Relaxed point defects in La2Si2O7 (P-1)

Each is one defect in a periodic cell, named by the atoms that it adds and removes. Nearby atoms may have rearranged, and its site needn't be the most stable one. Unless it was free, the lattice is the bulk crystal's, which may come from another functional.

One interstitial K atom (KLa16O56Si16, charge +1), loosely relaxed in r2SCAN:
89
Lattice="6.691 -6.8692 0.002 6.9499 6.8785 -0.0353 0.4012 1.5871 12.4097" pbc="T T T"
O 11.644 0.674 0.169
O 4.894 0.668 0.319
O 6.867 4.776 0.524
O 2.683 2.203 0.552
O 9.67 2.447 0.593
O 6.702 -1.923 0.775
Si 8.065 -1.054 1.028
Si 8.005 5.817 1.04
Si 3.945 1.596 1.339
Si 10.861 1.604 1.285
La 4.189 -2.01 1.485
O 7.844 0.423 1.599
La 11.44 -1.619 1.7
O 0.451 0.25 1.719
La 7.535 2.705 1.906
La 7.398 -4.242 1.954
O 8.973 -1.984 2.041
O 4.905 -4.204 2.065
O 4.912 2.7 2.079
O 8.877 4.891 2.098
O 10.496 0.525 2.416
O 3.508 0.544 2.498
K 5.968 -0.174 2.882
O 6.504 4.528 3.614
O 6.492 -2.545 3.78
O 4.154 -1.432 4.237
O 9.073 2.957 4.155
O 6.734 -5.45 4.301
O 8.931 -3.939 4.251
O 11.02 -1.153 4.344
O 6.809 1.606 4.304
La 8.713 5.472 4.429
La 8.646 -1.5 4.481
La 11.292 1.441 4.483
La 4.347 1.668 4.59
Si 5.385 -2.225 4.934
Si 5.555 4.819 4.899
Si 8.136 2.017 5.101
Si 7.959 -4.9 5.156
O 9.06 0.729 5.515
O 2.266 0.745 5.601
O 5.002 3.562 5.733
O 4.873 -3.47 5.796
O 6.274 -1.166 5.884
O 6.523 5.71 5.916
O 7.561 -4.088 6.54
O 7.739 2.805 6.507
O 9.047 -1.905 6.773
O 9.218 4.974 6.768
O 11.73 0.801 6.855
O 4.904 0.865 6.864
Si 5.884 -0.381 7.289
Si 6.041 6.463 7.313
Si 8.52 -3.192 7.576
Si 8.673 3.69 7.563
La 9.576 0.13 7.922
La 2.736 0.121 7.954
La 5.369 -3.948 8.111
O 7.172 0.169 8.083
O 3.04 2.765 8.122
La 5.512 2.966 8.124
O 7.281 7.058 8.144
O 9.851 2.755 8.171
O 5.171 5.461 8.245
O 5.025 -1.341 8.276
O 7.533 -2.885 8.828
O 7.676 3.989 8.815
O 10.659 0.959 9.907
O 3.625 1.056 9.96
O 9.195 -1.176 10.282
O 9.23 5.718 10.337
O 4.991 -3.337 10.365
La 6.643 -0.911 10.392
O 5.094 3.549 10.419
La 6.714 5.927 10.449
O 6.819 1.507 10.576
O 6.865 -5.312 10.678
La 2.565 3.174 10.709
La 9.451 3.153 10.71
Si 3.279 -0.081 11.04
Si 10.2 -0.126 11.02
Si 6.049 -4.104 11.353
Si 6.146 2.731 11.373
O 4.623 -0.726 11.643
O 11.437 -0.733 11.833
O 7.314 3.803 11.809
O 7.117 -2.961 11.858
O 9.319 0.806 12.056
O 2.591 0.773 12.293

One interstitial K atom (KLa16O56Si16, charge -1), loosely relaxed in r2SCAN:
89
Lattice="6.691 -6.8692 0.002 6.9499 6.8785 -0.0353 0.4012 1.5871 12.4097" pbc="T T T"
O 4.839 0.579 0.231
O 11.676 0.561 0.244
O 6.741 -2.116 0.517
O 9.504 2.154 0.528
O 2.759 2.188 0.627
O 6.773 4.899 0.684
Si 7.887 -1.085 1.043
Si 8.12 5.755 1.013
Si 10.767 1.502 1.278
Si 3.996 1.449 1.351
La 11.123 -1.959 1.614
La 4.591 -1.796 1.711
O 7.352 0.23 1.739
O 0.941 0.286 1.769
La 7.424 -4.189 1.889
O 9.044 4.754 1.923
O 4.848 -4.283 1.974
O 8.779 -2.041 2.044
La 7.484 2.594 1.953
O 4.943 2.584 2.052
O 3.681 0.359 2.51
O 10.347 0.498 2.471
K 12.79 -0.046 3.221
O 6.258 -2.023 3.595
O 6.497 4.317 3.662
O 8.932 -3.819 4.18
O 10.877 -1.556 4.174
O 8.856 2.964 4.189
O 6.608 -4.918 4.251
O 6.8 1.366 4.318
La 8.994 5.403 4.291
La 8.452 -1.285 4.405
La 11.099 2.134 4.46
La 4.423 1.54 4.551
Si 5.147 -1.951 4.861
Si 5.474 4.647 4.89
Si 7.942 -4.715 5.106
O 4.12 -0.686 5.148
Si 8.012 1.963 5.158
O 2.07 0.805 5.48
O 9.113 0.82 5.548
O 5.031 3.444 5.84
O 6.345 5.757 5.787
O 6.428 -1.164 5.932
O 4.931 -3.176 5.966
O 7.579 -3.988 6.542
O 7.643 2.722 6.577
O 9.077 4.928 6.707
O 9.106 -1.857 6.772
O 11.779 0.948 6.815
O 5.056 0.926 6.991
Si 6.04 6.543 7.212
Si 5.987 -0.395 7.305
Si 8.545 -3.127 7.571
Si 8.604 3.667 7.561
La 2.829 0.074 7.762
La 9.623 0.155 7.876
O 7.356 7.017 8.016
La 5.399 -3.868 8.123
O 3.029 2.785 8.142
O 9.83 2.787 8.137
La 5.477 2.972 8.126
O 7.255 0.095 8.186
O 5.176 5.594 8.228
O 5.062 -1.333 8.282
O 7.637 3.982 8.83
O 7.571 -2.869 8.857
O 3.644 0.957 9.88
O 10.471 1.004 9.952
O 9.242 5.642 10.321
O 4.934 -3.33 10.445
O 9.106 -1.202 10.407
La 6.591 -0.945 10.427
O 5.041 3.526 10.416
La 6.734 5.961 10.367
O 13.618 1.5 10.514
O 6.89 1.55 10.597
La 2.566 3.1 10.69
La 9.361 3.141 10.688
Si 3.291 -0.139 11.016
Si 10.098 -0.107 11.057
Si 5.98 -4.178 11.37
Si 6.124 2.739 11.359
O 11.408 -0.75 11.724
O 4.586 -0.719 11.755
O 7.221 3.856 11.846
O 7.15 -3.134 11.852
O 2.435 0.801 12.089
O 9.346 0.824 12.217

One interstitial K atom (KLa16O56Si16, charge -3), loosely relaxed in r2SCAN:
89
Lattice="6.691 -6.8692 0.002 6.9499 6.8785 -0.0353 0.4012 1.5871 12.4097" pbc="T T T"
O 4.855 0.65 0.069
O 11.68 0.741 0.15
O 9.551 2.3 0.497
O 6.846 4.875 0.496
O 6.756 -2.093 0.65
O 2.728 2.219 0.577
Si 8.048 5.839 1.004
Si 7.931 -1.066 1.147
Si 4.132 1.654 1.153
Si 10.841 1.699 1.225
La 11.45 -1.492 1.593
O 5.094 2.871 1.623
La 7.332 -4.224 1.693
O 7.32 0.284 1.712
La 4.544 -1.57 1.755
O 0.521 0.22 1.858
La 7.549 2.644 1.868
O 8.982 4.913 1.95
O 4.886 -4.108 1.988
O 8.848 -1.956 2.177
O 10.472 0.604 2.354
O 3.887 0.686 2.425
K 3.366 3.097 3.532
O 6.411 4.532 3.562
O 6.048 -1.631 3.842
O 3.697 -1.543 4.032
O 7.126 1.485 4.09
O 9.109 3.047 4.09
O 7.758 -3.862 4.152
O 10.907 -1.25 4.293
La 8.471 5.608 4.325
La 11.329 1.387 4.46
La 8.166 -1.249 4.684
O 13.624 0.747 4.78
La 5.027 0.81 4.754
Si 5.412 4.69 4.853
Si 8.268 2.073 5.048
Si 4.921 -1.933 5.091
Si 7.805 -5.059 5.233
O 2.516 0.951 5.269
O 4.961 3.259 5.428
O 4.842 -3.505 5.524
O 9.23 0.859 5.571
O 6.243 5.372 6.114
O 7.722 2.841 6.407
O 6.963 -2.201 6.713
O 9.129 5.055 6.658
O 7.707 -4.474 6.76
O 9.369 -1.939 6.759
O 11.802 0.863 6.873
Si 6.164 -0.576 7.041
O 5.046 0.987 7.128
Si 6.037 6.483 7.345
Si 8.38 -3.056 7.493
Si 8.636 3.762 7.468
La 2.924 0.226 7.801
La 5.4 -3.694 7.915
La 5.365 3.162 7.862
La 9.609 0.16 7.955
O 9.86 2.868 8.052
O 7.405 6.876 8.06
O 7.337 -0.012 8.161
O 3.004 2.902 8.167
O 5.12 -1.292 8.255
O 5.113 5.691 8.438
O 7.646 4.002 8.734
O 7.609 -2.922 8.973
O 3.656 1.018 9.941
O 10.408 1.103 10.005
O 4.954 -3.266 10.314
La 6.558 -0.903 10.285
O 5.153 3.563 10.262
O 9.123 -1.124 10.439
O 9.244 5.727 10.408
La 6.733 5.935 10.385
O 6.965 1.51 10.533
O 13.583 1.489 10.488
La 2.624 3.204 10.564
La 9.401 3.221 10.602
Si 3.279 -0.039 11.097
Si 10.087 -0.023 11.12
Si 5.995 -4.113 11.233
Si 6.195 2.736 11.205
O 7.308 3.821 11.729
O 7.156 -3.087 11.763
O 4.577 -0.626 11.827
O 11.425 -0.614 11.777
O 2.446 0.963 12.16
O 9.344 0.876 12.293

One interstitial K atom (KLa16O56Si16, charge -2, atomic moments summing to 0.5 μB), loosely relaxed in r2SCAN:
89
Lattice="6.691 -6.8692 0.002 6.9499 6.8785 -0.0353 0.4012 1.5871 12.4097" pbc="T T T"
O 4.87 0.639 0.067
O 11.7 0.744 0.171
O 9.56 2.305 0.507
O 6.882 4.862 0.515
O 6.76 -2.086 0.635
O 2.742 2.222 0.568
Si 8.074 5.846 1.02
Si 7.934 -1.06 1.139
Si 4.144 1.651 1.141
Si 10.847 1.701 1.24
La 11.481 -1.481 1.592
O 5.111 2.862 1.621
La 7.333 -4.229 1.69
O 7.323 0.276 1.74
La 4.556 -1.58 1.752
O 0.53 0.222 1.869
La 7.559 2.64 1.865
O 4.887 -4.1 2.001
O 9.024 4.939 1.979
O 8.854 -1.949 2.17
O 10.477 0.605 2.37
O 3.889 0.682 2.419
K 3.368 3.114 3.5
O 6.426 4.518 3.572
O 6.105 -1.7 3.805
O 7.768 -3.861 4.144
O 7.109 1.465 4.141
O 9.11 3.056 4.08
O 3.775 -1.434 4.167
O 10.908 -1.274 4.288
La 8.489 5.604 4.338
La 11.336 1.386 4.469
La 8.225 -1.229 4.614
La 4.963 0.829 4.701
O 13.627 0.744 4.791
Si 5.418 4.669 4.854
Si 8.272 2.092 5.05
Si 5.056 -1.953 5.1
Si 7.802 -5.052 5.226
O 2.517 0.965 5.28
O 4.956 3.237 5.432
O 4.836 -3.495 5.56
O 9.216 0.862 5.571
O 6.241 5.357 6.116
O 7.737 2.87 6.405
O 6.908 -2.173 6.668
O 9.327 -1.922 6.71
O 9.148 5.09 6.681
O 7.691 -4.456 6.753
O 11.758 0.835 6.871
Si 6.021 -0.655 7.09
O 5.042 0.884 7.066
Si 5.993 6.454 7.345
Si 8.375 -3.043 7.47
Si 8.651 3.784 7.474
La 2.828 0.275 7.852
La 5.395 3.109 7.875
La 5.401 -3.77 7.962
La 9.563 0.157 7.959
O 7.261 -0.021 8.063
O 3.013 2.918 8.135
O 9.862 2.871 8.053
O 7.352 6.887 8.062
O 5.032 -1.356 8.286
O 5.082 5.644 8.43
O 7.648 4.016 8.731
O 7.61 -2.894 8.944
O 3.66 1.044 9.939
O 10.415 1.115 9.992
O 4.966 -3.266 10.334
La 6.546 -0.915 10.298
O 5.164 3.557 10.258
O 9.112 -1.096 10.427
O 9.238 5.759 10.394
La 6.719 5.929 10.394
O 6.956 1.495 10.5
O 13.588 1.492 10.483
La 2.635 3.23 10.558
La 9.425 3.247 10.609
Si 3.281 -0.019 11.095
Si 10.087 -0.003 11.114
Si 6.008 -4.117 11.248
Si 6.206 2.722 11.197
O 7.32 3.805 11.723
O 7.171 -3.082 11.757
O 4.579 -0.616 11.821
O 11.419 -0.607 11.778
O 2.462 0.975 12.17
O 9.343 0.897 12.287

One interstitial K atom (KLa16O56Si16, atomic moments summing to 0.5 μB), loosely relaxed in r2SCAN:
89
Lattice="6.691 -6.8692 0.002 6.9499 6.8785 -0.0353 0.4012 1.5871 12.4097" pbc="T T T"
O 11.65 0.661 0.165
O 4.869 0.576 0.253
O 6.859 4.759 0.53
O 2.697 2.156 0.557
O 9.637 2.369 0.581
O 6.657 -1.938 0.76
Si 8.013 -1.067 1.022
Si 8.002 5.797 1.041
Si 3.969 1.513 1.3
Si 10.845 1.56 1.286
La 4.237 -1.975 1.518
O 0.48 0.237 1.732
O 7.781 0.378 1.658
La 11.418 -1.71 1.764
La 7.548 2.682 1.901
La 7.377 -4.262 1.956
O 8.94 -2.031 1.977
O 4.991 2.599 1.98
O 4.876 -4.232 2.059
O 8.882 4.864 2.081
O 10.475 0.477 2.414
O 3.549 0.481 2.479
K 5.98 -0.167 3.101
O 6.471 4.6 3.649
O 6.515 -2.602 3.778
O 4.132 -1.629 4.148
O 8.805 -3.991 4.187
O 9.074 2.981 4.169
O 6.774 1.76 4.292
O 6.689 -5.547 4.35
La 8.803 -1.563 4.404
La 8.729 5.497 4.407
La 11.256 1.51 4.483
La 4.337 1.954 4.493
O 11.105 -0.877 4.581
Si 5.405 -2.272 4.92
Si 5.552 4.915 4.96
Si 8.118 2.054 5.105
Si 7.922 -4.956 5.16
O 9.002 0.738 5.495
O 2.307 0.753 5.574
O 6.232 -1.13 5.819
O 4.928 -3.473 5.859
O 5.019 3.689 5.87
O 6.617 5.715 5.983
O 7.575 -4.127 6.55
O 7.748 2.829 6.523
O 9.036 -1.925 6.754
O 4.927 0.923 6.837
O 9.256 4.988 6.762
O 11.763 0.818 6.888
Si 5.885 -0.346 7.233
Si 6.087 6.486 7.342
Si 8.521 -3.203 7.571
Si 8.697 3.713 7.56
La 2.775 0.142 7.922
La 9.587 0.121 7.88
O 7.194 0.155 8.034
La 5.389 -3.972 8.125
O 3.047 2.774 8.136
La 5.544 2.97 8.128
O 5.034 -1.299 8.246
O 9.87 2.765 8.156
O 7.321 7.09 8.178
O 5.21 5.503 8.295
O 7.532 -2.889 8.821
O 7.708 4.007 8.821
O 10.606 0.98 9.909
O 3.621 1.047 9.964
O 9.174 -1.176 10.282
O 4.995 -3.319 10.37
La 6.613 -0.921 10.352
O 5.086 3.566 10.425
O 9.222 5.71 10.35
O 6.777 1.501 10.492
La 6.706 5.924 10.465
O 13.792 1.568 10.63
La 2.566 3.172 10.706
La 9.448 3.161 10.693
Si 3.274 -0.089 11.047
Si 10.161 -0.109 11.024
Si 6.133 2.703 11.343
Si 6.044 -4.102 11.358
O 4.61 -0.742 11.65
O 7.125 -2.967 11.85
O 11.405 -0.708 11.832
O 7.308 3.75 11.809
O 9.25 0.823 12.043
O 2.57 0.774 12.283

P in place of one Si atom (La16O56PSi15, charge +1), loosely relaxed in r2SCAN:
88
Lattice="6.691 -6.8692 0.002 6.9499 6.8785 -0.0353 0.4012 1.5871 12.4097" pbc="T T T"
O 4.821 0.699 0.22
O 11.6 0.715 0.158
O 2.647 2.247 0.546
O 9.462 2.254 0.534
O 6.847 -2.111 0.597
O 6.931 4.691 0.554
P 7.955 -1.16 1.078
Si 8.078 5.746 1.051
Si 10.778 1.667 1.246
Si 3.961 1.668 1.273
La 4.585 -1.585 1.708
La 11.549 -1.538 1.694
O 0.415 0.1 1.82
O 7.385 0.054 1.764
La 7.323 -4.383 1.935
La 7.485 2.607 1.894
O 4.806 -4.108 1.979
O 8.912 -1.966 1.979
O 4.935 2.766 1.984
O 9.072 4.888 2.036
O 3.56 0.586 2.418
O 10.416 0.579 2.394
O 6.382 -2.359 3.574
O 6.513 4.495 3.584
O 8.897 -3.914 4.132
O 9.035 2.944 4.121
O 6.863 1.457 4.21
O 6.724 -5.405 4.265
O 4.185 -1.163 4.272
O 11.001 -1.169 4.259
La 8.562 -1.433 4.413
La 11.283 1.497 4.438
La 8.691 5.463 4.377
La 4.465 1.493 4.451
Si 5.391 -2.086 4.839
Si 5.513 4.781 4.843
Si 7.995 -4.877 5.091
Si 8.122 1.981 5.063
O 9.09 0.738 5.516
O 2.276 0.754 5.535
O 4.863 -3.371 5.642
O 4.982 3.498 5.645
O 6.348 -1.186 5.875
O 6.464 5.683 5.876
O 7.696 2.792 6.449
O 7.574 -4.061 6.473
O 9.075 -1.892 6.729
O 9.201 4.973 6.7
O 4.951 0.854 6.826
O 11.764 0.854 6.827
Si 5.926 -0.382 7.265
Si 6.05 6.485 7.27
Si 8.535 -3.183 7.52
Si 8.66 3.681 7.486
La 2.765 0.117 7.928
La 9.583 0.129 7.934
La 5.362 -3.857 7.998
La 5.485 2.997 8.019
O 7.204 0.131 8.089
O 9.857 2.749 8.061
O 3.035 2.753 8.091
O 7.329 7.006 8.086
O 5.029 -1.351 8.217
O 5.146 5.527 8.226
O 7.545 -2.885 8.779
O 7.681 3.978 8.755
O 3.673 1.015 9.962
O 10.426 1.04 10.003
O 4.977 -3.289 10.314
O 5.098 3.577 10.337
O 9.104 -1.167 10.413
La 6.552 -0.955 10.398
O 9.252 5.731 10.371
La 6.692 5.909 10.443
O 13.605 1.474 10.549
O 6.771 1.455 10.556
La 9.406 3.212 10.649
La 2.578 3.16 10.677
Si 3.291 -0.059 11.112
Si 10.084 -0.081 11.113
Si 5.98 -4.139 11.298
Si 6.116 2.716 11.294
O 7.13 -3.086 11.805
O 4.593 -0.661 11.842
O 7.285 3.756 11.781
O 11.387 -0.637 11.859
O 2.466 0.896 12.207
O 9.213 0.859 12.235

P in place of one Si atom (La16O56PSi15, charge -1), loosely relaxed in r2SCAN:
88
Lattice="6.691 -6.8692 0.002 6.9499 6.8785 -0.0353 0.4012 1.5871 12.4097" pbc="T T T"
O 8.992 -0.26 0.172
O 4.784 0.697 0.205
O 11.628 0.802 0.223
O 2.631 2.223 0.495
O 6.778 -2.023 0.608
O 9.473 2.431 0.576
O 6.813 4.796 0.575
Si 8.035 5.779 1.054
Si 7.928 -0.959 1.152
Si 3.936 1.68 1.255
Si 10.756 1.772 1.271
La 11.204 -1.485 1.481
La 4.666 -1.522 1.702
O 0.531 0.254 1.728
La 7.349 -4.25 1.895
La 7.421 2.635 1.935
O 4.872 2.822 1.938
O 4.815 -4.04 2.021
O 7.115 0.14 2.023
O 8.863 -1.968 2.107
O 9 4.922 2.07
O 3.582 0.612 2.421
O 10.389 0.688 2.423
O 6.378 -2.382 3.63
O 6.541 4.508 3.567
O 6.721 -5.4 4.247
O 8.915 -3.937 4.152
O 11.011 -1.118 4.223
O 9.038 2.971 4.182
O 4.209 -1.105 4.308
O 6.811 1.56 4.306
La 8.55 -1.424 4.39
La 11.292 1.508 4.427
La 8.704 5.432 4.374
La 4.459 1.516 4.456
Si 5.527 4.835 4.784
Si 5.392 -2.053 4.873
Si 7.991 -4.899 5.084
Si 8.118 2.004 5.11
O 2.269 0.731 5.54
O 9.076 0.738 5.507
O 4.976 3.57 5.613
O 4.814 -3.33 5.651
O 6.504 5.735 5.819
O 6.364 -1.189 5.925
O 7.538 -4.092 6.456
O 7.698 2.764 6.523
O 9.067 -1.975 6.725
O 11.831 0.897 6.824
O 9.207 4.905 6.769
O 5.012 0.883 6.859
Si 6.132 6.53 7.228
Si 5.964 -0.368 7.316
Si 8.502 -3.248 7.53
Si 8.657 3.629 7.583
La 9.662 0.031 7.858
La 2.823 0.06 7.931
La 5.312 -3.777 7.993
La 5.451 3.092 7.965
O 2.995 2.654 8.067
O 9.843 2.678 8.143
O 7.4 7.018 8.075
O 5.017 -1.325 8.228
O 7.25 0.09 8.155
O 5.241 5.551 8.162
O 7.486 -2.977 8.768
O 7.64 3.947 8.808
O 9.628 -1.626 9.784
O 3.679 0.934 9.977
O 10.046 0.75 10.064
O 11.837 3.42 10.275
O 5.121 3.479 10.29
O 9.263 5.647 10.377
La 6.753 5.889 10.436
La 6.71 -0.873 10.556
O 13.642 1.45 10.649
La 2.562 2.998 10.65
O 6.923 1.492 10.689
La 9.359 2.968 10.819
P 9.791 -0.547 10.982
Si 3.312 -0.169 11.12
Si 5.974 -4.137 11.315
Si 6.124 2.727 11.323
O 11.251 -0.727 11.612
O 7.122 -3.039 11.737
O 4.66 -0.698 11.819
O 7.222 3.823 11.843
O 2.493 0.795 12.206

P in place of one Si atom (La16O56PSi15, charge -3), loosely relaxed in r2SCAN:
88
Lattice="6.691 -6.8692 0.002 6.9499 6.8785 -0.0353 0.4012 1.5871 12.4097" pbc="T T T"
O 8.773 -0.306 0.052
O 4.757 0.686 0.213
O 11.565 0.68 0.197
O 9.456 2.35 0.526
O 6.727 4.855 0.535
O 2.621 2.192 0.626
O 6.606 -1.958 0.652
Si 7.952 5.809 1.046
Si 7.815 -0.957 1.154
Si 10.708 1.668 1.246
Si 3.93 1.606 1.32
La 11.139 -1.584 1.447
La 4.554 -1.607 1.722
O 0.494 0.238 1.844
La 7.327 -4.215 1.908
La 7.409 2.625 1.885
O 4.753 -4.143 2.021
O 4.874 2.747 1.989
O 8.939 4.888 2.001
O 8.777 -1.985 2.062
O 7.122 0.153 2.108
O 10.306 0.592 2.391
O 3.592 0.526 2.479
O 6.549 4.415 3.484
O 6.352 -2.447 3.667
O 8.982 -3.899 4.179
O 11.016 -1.226 4.151
O 9.067 3.002 4.154
O 6.781 -5.349 4.26
O 6.86 1.541 4.337
La 8.698 5.468 4.324
La 8.543 -1.391 4.383
O 4.19 -1.207 4.358
La 11.337 1.507 4.357
La 4.514 1.465 4.497
Si 5.549 4.745 4.712
Si 5.384 -2.143 4.939
Si 8.053 -4.862 5.103
Si 8.179 2.017 5.097
O 2.314 0.744 5.534
O 9.155 0.757 5.451
O 5.055 3.497 5.596
O 6.582 5.686 5.648
O 4.847 -3.423 5.73
O 6.365 -1.224 5.932
O 7.616 -4.064 6.489
O 11.859 0.764 6.534
O 7.773 2.764 6.515
O 9.109 -1.905 6.694
O 9.228 4.929 6.762
O 5.014 0.824 6.859
Si 6.157 6.456 7.06
Si 5.988 -0.418 7.341
Si 8.581 -3.17 7.526
Si 8.704 3.65 7.583
La 9.817 0.139 7.897
O 5.346 5.349 7.906
O 7.414 7.028 7.882
La 2.839 0.068 7.973
La 5.532 2.98 8.046
O 7.27 0.114 8.131
O 3.075 2.728 8.057
La 5.431 -4.115 8.167
O 9.875 2.699 8.177
O 5.051 -1.333 8.298
O 7.628 -2.869 8.813
O 7.682 3.928 8.811
O 11.722 0.859 9.166
O 3.685 1.044 10.004
La 6.482 6.165 10.216
O 5.07 3.628 10.349
O 9.142 5.839 10.293
O 4.907 -3.334 10.394
La 6.511 -0.868 10.535
P 9.956 -0.492 10.514
O 6.75 1.556 10.556
O 6.882 -5.199 10.663
La 2.501 3.219 10.707
La 9.273 2.887 10.779
Si 3.193 -0.041 11.114
O 8.763 -1.319 11.184
Si 6.065 2.79 11.325
Si 5.962 -4.087 11.375
O 11.15 -0.522 11.616
O 4.482 -0.662 11.864
O 7.232 3.773 11.884
O 6.988 -2.977 11.958
O 2.403 0.913 12.223

P in place of one Si atom (La16O56PSi15, charge -2, atomic moments summing to 0.6 μB), loosely relaxed in r2SCAN:
88
Lattice="6.691 -6.8692 0.002 6.9499 6.8785 -0.0353 0.4012 1.5871 12.4097" pbc="T T T"
O 4.755 0.759 0.115
O 11.539 0.788 0.103
O 2.636 2.294 0.519
O 9.397 2.308 0.502
O 6.851 -2.157 0.642
O 6.935 4.657 0.586
Si 8.073 5.725 1.082
Si 7.978 -1.107 1.216
Si 3.963 1.726 1.228
Si 10.745 1.768 1.193
La 4.668 -1.487 1.616
La 11.517 -1.441 1.702
O 0.353 0.134 1.668
La 7.273 -4.295 1.825
O 7.212 0.185 1.764
O 4.747 -3.971 1.864
La 7.419 2.566 1.934
O 4.928 2.839 1.909
O 9.068 4.916 2.087
O 8.97 -1.929 2.235
O 3.619 0.612 2.343
O 10.412 0.686 2.345
O 6.532 4.568 3.596
O 6.581 -2.421 3.661
O 6.311 -5.211 3.891
O 4.313 -1.289 3.998
O 8.689 -4.458 4.117
O 6.747 1.534 4.229
O 8.982 2.829 4.213
O 11.043 -1.033 4.266
La 4.407 1.349 4.471
La 11.045 1.51 4.46
La 8.884 5.365 4.495
La 8.69 -1.959 4.697
P 0.949 1.303 4.684
Si 5.475 -2.084 4.791
Si 5.501 4.834 4.808
Si 8.016 1.869 5.124
O 4.741 3.558 5.441
O 4.787 -3.279 5.621
O 8.933 0.592 5.565
O 2.941 0.258 5.696
O 6.271 -1.025 5.814
O 6.386 5.527 6.041
O 7.472 -3.489 6.508
O 7.622 2.712 6.508
O 11.807 0.901 6.774
O 9.133 4.868 6.817
O 5.188 1.053 7.04
O 9.438 -1.936 7.07
Si 6.005 -0.321 7.297
Si 6.093 6.574 7.3
Si 8.574 3.588 7.569
Si 8.526 -3.146 7.666
La 5.443 -3.762 7.897
La 2.845 0.087 7.907
La 5.296 3.292 7.858
La 9.663 0.183 8.018
O 7.349 -0.074 8.138
O 2.928 2.613 8.134
O 9.809 2.691 8.116
O 7.395 7.099 8.052
O 5.068 -1.324 8.178
O 5.203 5.74 8.387
O 7.579 3.906 8.808
O 7.622 -2.895 9.008
O 3.679 0.985 10.014
O 10.466 1.048 10.075
O 4.998 -3.306 10.239
O 5.081 3.539 10.23
O 9.261 5.667 10.384
O 9.164 -1.156 10.482
La 6.644 -0.974 10.464
La 6.742 5.923 10.472
O 6.834 1.432 10.601
O 13.632 1.455 10.605
La 2.577 3.082 10.717
La 9.389 3.152 10.687
Si 3.3 -0.123 11.116
Si 10.126 -0.067 11.202
Si 6.106 2.72 11.215
Si 5.968 -4.133 11.261
O 7.24 3.782 11.724
O 7.112 -3.09 11.79
O 4.617 -0.725 11.807
O 11.465 -0.647 11.874
O 2.487 0.82 12.225
O 9.346 0.869 12.328

P in place of one Si atom (La16O56PSi15, atomic moments summing to 0.6 μB), loosely relaxed in r2SCAN:
88
Lattice="6.691 -6.8692 0.002 6.9499 6.8785 -0.0353 0.4012 1.5871 12.4097" pbc="T T T"
O 4.799 0.692 0.197
O 11.638 0.746 0.202
O 2.644 2.233 0.509
O 9.475 2.315 0.546
O 6.811 -2.09 0.574
O 6.863 4.756 0.567
Si 7.966 -1.057 1.122
Si 8.059 5.765 1.058
Si 3.95 1.665 1.255
Si 10.778 1.704 1.26
La 4.658 -1.556 1.7
La 11.396 -1.523 1.652
O 0.499 0.184 1.798
La 7.341 -4.294 1.905
O 7.26 0.154 1.902
La 7.464 2.585 1.92
O 4.907 2.787 1.948
O 4.805 -4.077 2.004
O 9.042 4.892 2.043
O 8.935 -1.985 2.084
O 3.581 0.592 2.413
O 10.399 0.622 2.41
O 6.371 -2.367 3.605
O 6.498 4.512 3.567
O 8.895 -3.937 4.149
O 9.018 2.957 4.16
O 6.701 -5.404 4.268
O 4.191 -1.132 4.296
O 11.004 -1.133 4.263
O 6.815 1.504 4.285
La 8.548 -1.419 4.382
La 11.275 1.503 4.431
La 8.695 5.446 4.356
La 4.448 1.498 4.451
Si 5.513 4.807 4.826
Si 5.382 -2.071 4.862
Si 7.98 -4.898 5.09
Si 8.107 1.987 5.098
O 2.261 0.732 5.541
O 9.079 0.74 5.522
O 4.828 -3.355 5.649
O 4.97 3.527 5.63
O 6.347 -1.198 5.912
O 6.482 5.695 5.864
O 7.552 -4.088 6.473
O 7.696 2.778 6.498
O 9.069 -1.934 6.728
O 9.213 4.932 6.732
O 4.971 0.862 6.846
O 11.796 0.873 6.834
Si 5.937 -0.38 7.298
Si 6.081 6.5 7.26
Si 8.514 -3.215 7.523
Si 8.661 3.657 7.541
La 2.784 0.08 7.931
La 9.614 0.072 7.906
La 5.341 -3.808 7.993
La 5.474 3.042 7.981
O 7.216 0.113 8.13
O 3.014 2.711 8.085
O 9.849 2.714 8.122
O 7.358 6.997 8.092
O 5.015 -1.336 8.24
O 5.174 5.537 8.207
O 7.512 -2.928 8.772
O 7.66 3.971 8.785
O 3.677 0.97 9.964
O 9.342 -1.357 10.089
O 10.218 0.907 10.08
O 4.927 -3.374 10.318
O 5.109 3.524 10.305
O 9.246 5.689 10.38
La 6.714 5.906 10.436
La 6.621 -0.939 10.48
O 13.606 1.449 10.58
O 6.871 1.469 10.625
La 2.57 3.075 10.664
La 9.368 3.122 10.726
P 9.899 -0.218 11.133
Si 3.294 -0.112 11.114
Si 5.975 -4.151 11.304
Si 6.125 2.717 11.301
O 11.269 -0.656 11.737
O 7.128 -3.071 11.751
O 4.617 -0.686 11.827
O 7.24 3.803 11.809
O 2.47 0.846 12.199
O 9.41 1.086 12.361
